Relaxed structures: ScGaS2Se

In ScGaS2Se, every Ga atom was replaced by Al or In. Each began in the structure of ScGaS2Se, and the atoms and the lattice relaxed within its symmetry.

ScInS2Se (P2/m), held on the lattice of ScGaS2Se, relaxed in PBEsol (VASP):
{"group": "P2/m", "cell": {"a": 3.92, "b": 3.501, "c": 7.966, "beta": 99.07}, "sites": [["In", "1d", 0.5, 0, 0], ["S", "2n", 0.2933, 0.5, 0.1823], ["Sc", "1h", 0.5, 0.5, 0.5], ["Se", "1c", 0, 0, 0.5]]}
